Relaxed structures from a DFT study of CH3C(CH3)NCCHN adsorbed on Co/Si-terminated CoSi(100)

They can include metastable forms and reference structures, such as a clean host or a free molecule. Learned potentials proposed many of the starting structures, and made any amorphous part.

A slab (C5Co48H7N2Si48), relaxed in rev-vdW-DF2 with the first 48 atoms held:
110
Lattice="12.4992 0 0 -3.1248 9.3744 0 0 0 25" pbc="T T F"
Co 0 2.219 6
Co 6.25 2.219 6
Co 3.125 5.344 6
Co 9.374 5.344 6
Co 0 8.469 6
Co 6.25 8.469 6
Si 0.983 0 6.055
Si 7.232 0 6.055
Si 4.107 3.125 6.055
Si 10.357 3.125 6.055
Si 0.983 6.25 6.055
Si 7.232 6.25 6.055
Si 4.687 0.58 6.874
Si 10.937 0.58 6.874
Co 2.468 1.562 6.929
Co 8.718 1.562 6.929
Si 1.562 3.704 6.874
Si 7.812 3.704 6.874
Co -0.657 4.687 6.929
Co 5.593 4.687 6.929
Si -1.562 6.829 6.874
Si 4.687 6.829 6.874
Co 2.468 7.812 6.929
Co 8.718 7.812 6.929
Co 4.687 2.468 8.21
Co 10.937 2.468 8.21
Co 1.562 5.593 8.21
Co 7.812 5.593 8.21
Co -1.562 8.718 8.21
Co 4.687 8.718 8.21
Si 0.58 1.562 8.264
Si 6.829 1.562 8.264
Si 3.704 4.687 8.264
Si 9.954 4.687 8.264
Si 0.58 7.812 8.264
Si 6.829 7.812 8.264
Co 5.344 0 9.139
Co 11.594 0 9.139
Si 3.125 0.983 9.084
Si 9.374 0.983 9.084
Co 2.219 3.125 9.139
Co 8.469 3.125 9.139
Si 0 4.107 9.084
Si 6.25 4.107 9.084
Co -0.906 6.25 9.139
Co 5.344 6.25 9.139
Si 3.125 7.232 9.084
Si 9.374 7.232 9.084
Co 0.012 2.229 10.445
Co 6.259 2.215 10.426
Co 3.138 5.341 10.425
Co 9.366 5.331 10.395
Co 0.016 8.459 10.426
Co 6.27 8.48 10.43
Si 0.988 0.001 10.497
Si 7.238 0.015 10.5
Si 4.112 3.123 10.495
Si 10.362 3.101 10.508
Si 0.983 6.25 10.499
Si 7.222 6.26 10.471
Si 4.697 0.558 11.306
Si 10.952 0.584 11.308
Co 2.497 1.521 11.313
Si 1.606 3.69 11.285
Si 7.792 3.691 11.315
Co 5.603 4.671 11.312
Si -1.541 6.833 11.283
Si 4.689 6.829 11.304
Co 2.484 7.784 11.318
Co 8.736 7.79 11.281
Co 8.739 1.566 11.378
Co -0.64 4.67 11.362
Co 4.746 2.487 12.61
Si 9.89 4.748 12.6
Co 1.597 5.596 12.617
Co 7.813 5.641 12.586
Co -1.506 8.698 12.621
Co 4.731 8.746 12.607
Co 11.031 2.5 12.698
Si 6.861 1.585 12.834
Si 6.855 7.803 12.849
Si 0.656 1.517 12.882
Si 3.743 4.686 12.856
Si 0.598 7.74 12.9
Co 2.271 3.054 13.393
Co 5.323 6.217 13.425
Si 9.423 7.204 13.419
Co 2.213 9.319 13.407
Co 8.491 9.312 13.396
Si 9.487 0.83 13.528
Si 3.239 0.919 13.472
Si 0.223 3.985 13.495
Si 6.315 4.106 13.496
Co -1.023 6.092 13.536
Si 3.211 7.204 13.472
Co 8.469 3.213 13.553
C 10.473 3.404 14.374
N -1.076 4.462 14.747
N 8.834 1.73 14.919
C 9.542 2.822 15.301
C -1.186 5.62 15.537
H 9.138 5.558 15.743
H 0.981 5.756 15.725
H 9.354 3.26 16.288
C 10.035 5.861 16.3
C 0.07 6.021 16.277
H 9.952 6.931 16.539
H 0.077 7.106 16.453
H 10.052 5.313 17.262
H 0.098 5.518 17.263

A slab (C5Co48H7N2Si48), relaxed in rev-vdW-DF2 with the first 48 atoms held:
110
Lattice="12.4992 0 0 -3.1248 9.3744 0 0 0 25" pbc="T T F"
Co 0 2.219 6
Co 6.25 2.219 6
Co 3.125 5.344 6
Co 9.374 5.344 6
Co 0 8.469 6
Co 6.25 8.469 6
Si 0.983 0 6.055
Si 7.232 0 6.055
Si 4.107 3.125 6.055
Si 10.357 3.125 6.055
Si 0.983 6.25 6.055
Si 7.232 6.25 6.055
Si 4.687 0.58 6.874
Si 10.937 0.58 6.874
Co 2.468 1.562 6.929
Co 8.718 1.562 6.929
Si 1.562 3.704 6.874
Si 7.812 3.704 6.874
Co -0.657 4.687 6.929
Co 5.593 4.687 6.929
Si -1.562 6.829 6.874
Si 4.687 6.829 6.874
Co 2.468 7.812 6.929
Co 8.718 7.812 6.929
Co 4.687 2.468 8.21
Co 10.937 2.468 8.21
Co 1.562 5.593 8.21
Co 7.812 5.593 8.21
Co -1.562 8.718 8.21
Co 4.687 8.718 8.21
Si 0.58 1.562 8.264
Si 6.829 1.562 8.264
Si 3.704 4.687 8.264
Si 9.954 4.687 8.264
Si 0.58 7.812 8.264
Si 6.829 7.812 8.264
Co 5.344 0 9.139
Co 11.594 0 9.139
Si 3.125 0.983 9.084
Si 9.374 0.983 9.084
Co 2.219 3.125 9.139
Co 8.469 3.125 9.139
Si 0 4.107 9.084
Si 6.25 4.107 9.084
Co -0.906 6.25 9.139
Co 5.344 6.25 9.139
Si 3.125 7.232 9.084
Si 9.374 7.232 9.084
Co -0.001 2.216 10.43
Co 6.261 2.241 10.426
Co 3.131 5.348 10.423
Co 9.397 5.328 10.418
Co 0.015 8.465 10.428
Co 6.27 8.469 10.394
Si 0.987 0.006 10.492
Si 7.226 0.014 10.471
Si 4.107 3.142 10.496
Si 10.347 3.108 10.525
Si 0.982 6.245 10.502
Si 7.247 6.237 10.473
Si 4.695 0.585 11.305
Si 10.928 0.57 11.309
Co 2.479 1.542 11.312
Si 1.568 3.69 11.305
Si 7.828 3.695 11.314
Co -0.64 4.65 11.322
Si -1.547 6.81 11.303
Si 4.691 6.8 11.284
Co 8.774 7.777 11.271
Co 8.718 1.513 11.364
Co 5.594 4.705 11.356
Co 2.469 7.797 11.368
Co 4.72 8.638 12.539
Co 4.713 2.517 12.607
Co 1.606 5.591 12.627
Co 7.881 5.61 12.59
Co -1.509 8.747 12.613
Co 10.954 2.451 12.657
Si 6.917 7.796 12.669
Si 6.819 1.65 12.798
Si 0.601 7.82 12.821
Si 0.593 1.54 12.864
Si 3.772 4.672 12.925
Si 9.995 4.655 12.885
Co 2.206 3.076 13.41
Co 8.441 3.079 13.421
Co -0.903 6.2 13.402
Co 8.45 9.296 13.389
Co 5.387 0.031 13.473
Si 3.219 0.972 13.474
Si 0.08 4.053 13.472
Si 6.338 4.142 13.522
Co 5.386 6.306 13.514
Si 3.156 7.051 13.509
Si 9.481 7.192 13.462
Si 9.376 0.836 13.678
C 5.052 8.891 14.501
N 2.731 8.101 14.887
N 5.588 7.604 15.004
C 3.647 9.106 15.018
H 6.611 0.472 15.818
H 7.673 5.976 16.138
C 6.181 7.501 16.154
H 6.015 5.366 16.26
H 9.222 0.242 16.62
C 6.686 6.169 16.598
C 6.431 8.669 17.055
H 7.51 8.736 17.276
H 6.806 6.133 17.689
H 5.921 8.509 18.019

A slab (C5Co48H7N2Si48), relaxed in rev-vdW-DF2 with the first 48 atoms held:
110
Lattice="12.4992 0 0 -3.1248 9.3744 0 0 0 25" pbc="T T F"
Co 0 2.219 6
Co 6.25 2.219 6
Co 3.125 5.344 6
Co 9.374 5.344 6
Co 0 8.469 6
Co 6.25 8.469 6
Si 0.983 0 6.055
Si 7.232 0 6.055
Si 4.107 3.125 6.055
Si 10.357 3.125 6.055
Si 0.983 6.25 6.055
Si 7.232 6.25 6.055
Si 4.687 0.58 6.874
Si 10.937 0.58 6.874
Co 2.468 1.562 6.929
Co 8.718 1.562 6.929
Si 1.562 3.704 6.874
Si 7.812 3.704 6.874
Co -0.657 4.687 6.929
Co 5.593 4.687 6.929
Si -1.562 6.829 6.874
Si 4.687 6.829 6.874
Co 2.468 7.812 6.929
Co 8.718 7.812 6.929
Co 4.687 2.468 8.21
Co 10.937 2.468 8.21
Co 1.562 5.593 8.21
Co 7.812 5.593 8.21
Co -1.562 8.718 8.21
Co 4.687 8.718 8.21
Si 0.58 1.562 8.264
Si 6.829 1.562 8.264
Si 3.704 4.687 8.264
Si 9.954 4.687 8.264
Si 0.58 7.812 8.264
Si 6.829 7.812 8.264
Co 5.344 0 9.139
Co 11.594 0 9.139
Si 3.125 0.983 9.084
Si 9.374 0.983 9.084
Co 2.219 3.125 9.139
Co 8.469 3.125 9.139
Si 0 4.107 9.084
Si 6.25 4.107 9.084
Co -0.906 6.25 9.139
Co 5.344 6.25 9.139
Si 3.125 7.232 9.084
Si 9.374 7.232 9.084
Co 0.011 2.216 10.423
Co 6.262 2.206 10.414
Co 3.136 5.334 10.419
Co 9.395 5.351 10.423
Co 0.005 8.482 10.443
Co 6.264 8.468 10.422
Si 4.104 3.106 10.499
Si 10.355 3.127 10.473
Si 0.984 6.259 10.477
Si 7.237 6.259 10.484
Si -2.143 9.369 10.538
Si 4.113 9.372 10.491
Si 4.715 0.569 11.291
Si 10.943 0.572 11.319
Co 8.734 1.536 11.309
Si 1.578 3.71 11.315
Si 7.813 3.682 11.294
Co -0.642 4.668 11.284
Co 5.607 4.651 11.295
Si -1.545 6.831 11.291
Si 4.7 6.82 11.287
Co 2.493 7.784 11.297
Co 2.474 1.547 11.415
Co 8.736 7.806 11.37
Co 4.732 2.465 12.617
Co 10.953 2.516 12.591
Co 1.602 5.639 12.583
Co 7.837 5.581 12.57
Co 4.751 8.737 12.606
Si 0.558 1.677 12.726
Co -1.497 8.682 12.738
Si 6.865 1.553 12.841
Si 3.723 4.681 12.769
Si 9.979 4.653 12.838
Si 6.855 7.816 12.822
Si 0.643 7.798 12.861
Co 8.452 3.072 13.416
Si 0.045 4.134 13.444
Co -0.903 6.192 13.389
Co 5.337 6.191 13.384
Co 2.265 9.31 13.391
Co 11.609 0.031 13.523
Si 3.31 0.88 13.542
Si 9.466 0.967 13.488
Si 6.327 4.061 13.455
Si 9.442 7.012 13.476
Si 3.236 7.181 13.459
Co 2.121 3.207 13.622
C -1.873 9.279 14.566
N 8.702 7.859 14.846
N 2.172 0.837 15.009
H 3.126 3.884 14.958
C 9.473 8.866 15.316
C 1.791 2.159 15.383
H -0.37 1.988 15.684
C 2.921 3.065 15.752
H 3.885 2.553 15.872
C 0.529 2.367 16.188
H 9.252 9.279 16.306
H 0.392 3.442 16.37
H 2.677 3.676 16.632
H 0.617 1.867 17.17

A slab (C5Co48H7N2Si48), relaxed in rev-vdW-DF2 with the first 48 atoms held:
110
Lattice="12.4992 0 0 -3.1248 9.3744 0 0 0 25" pbc="T T F"
Co 0 2.219 6
Co 6.25 2.219 6
Co 3.125 5.344 6
Co 9.374 5.344 6
Co 0 8.469 6
Co 6.25 8.469 6
Si 0.983 0 6.055
Si 7.232 0 6.055
Si 4.107 3.125 6.055
Si 10.357 3.125 6.055
Si 0.983 6.25 6.055
Si 7.232 6.25 6.055
Si 4.687 0.58 6.874
Si 10.937 0.58 6.874
Co 2.468 1.562 6.929
Co 8.718 1.562 6.929
Si 1.562 3.704 6.874
Si 7.812 3.704 6.874
Co -0.657 4.687 6.929
Co 5.593 4.687 6.929
Si -1.562 6.829 6.874
Si 4.687 6.829 6.874
Co 2.468 7.812 6.929
Co 8.718 7.812 6.929
Co 4.687 2.468 8.21
Co 10.937 2.468 8.21
Co 1.562 5.593 8.21
Co 7.812 5.593 8.21
Co -1.562 8.718 8.21
Co 4.687 8.718 8.21
Si 0.58 1.562 8.264
Si 6.829 1.562 8.264
Si 3.704 4.687 8.264
Si 9.954 4.687 8.264
Si 0.58 7.812 8.264
Si 6.829 7.812 8.264
Co 5.344 0 9.139
Co 11.594 0 9.139
Si 3.125 0.983 9.084
Si 9.374 0.983 9.084
Co 2.219 3.125 9.139
Co 8.469 3.125 9.139
Si 0 4.107 9.084
Si 6.25 4.107 9.084
Co -0.906 6.25 9.139
Co 5.344 6.25 9.139
Si 3.125 7.232 9.084
Si 9.374 7.232 9.084
Co 0.032 2.229 10.42
Co 6.263 2.212 10.428
Co 3.136 5.336 10.421
Co 9.377 5.338 10.414
Co 0.014 8.46 10.426
Co 6.258 8.479 10.432
Si 0.99 0.003 10.486
Si 7.232 0.004 10.506
Si 4.11 3.12 10.498
Si 10.37 3.129 10.478
Si 0.98 6.242 10.504
Si 7.225 6.258 10.48
Si 4.7 0.565 11.3
Si 10.957 0.566 11.287
Co 2.499 1.529 11.313
Si 1.588 3.691 11.298
Si 7.812 3.693 11.312
Co 5.603 4.663 11.306
Si -1.554 6.83 11.312
Si 4.683 6.822 11.304
Co 2.482 7.779 11.313
Co 8.73 7.793 11.291
Co 8.721 1.577 11.35
Co -0.648 4.686 11.373
Co 10.996 2.449 12.565
Co 4.766 2.49 12.626
Co 1.582 5.577 12.62
Co 7.831 5.607 12.588
Co -1.53 8.727 12.603
Co 4.726 8.739 12.63
Si 9.948 4.712 12.692
Si 0.591 7.78 12.837
Si 6.861 7.788 12.845
Si 0.621 1.532 12.859
Si 6.888 1.558 12.864
Si 3.722 4.682 12.856
Si 9.496 0.885 13.449
Co 2.242 3.055 13.398
Co 5.324 6.209 13.409
Co 2.208 9.325 13.4
Co 8.464 9.324 13.411
Si 3.231 0.929 13.459
Si 0.105 3.955 13.537
Si 6.313 4.104 13.46
Si 3.197 7.182 13.474
Si 9.405 7.219 13.464
Co 8.62 3.07 13.575
Co -0.987 6.216 13.582
C -0.926 4.746 14.953
N 9.405 3.569 15.067
N -0.447 5.963 15.408
C 10.382 4.164 15.627
H -0.012 8.407 15.931
C 0.17 6.338 16.475
H 1.586 7.941 16.578
H 10.354 4.298 16.725
C 0.498 7.78 16.673
H 0.46 4.317 17.175
C 0.606 5.35 17.514
H 1.673 5.506 17.742
H 0.213 8.103 17.687
H 0.056 5.503 18.457
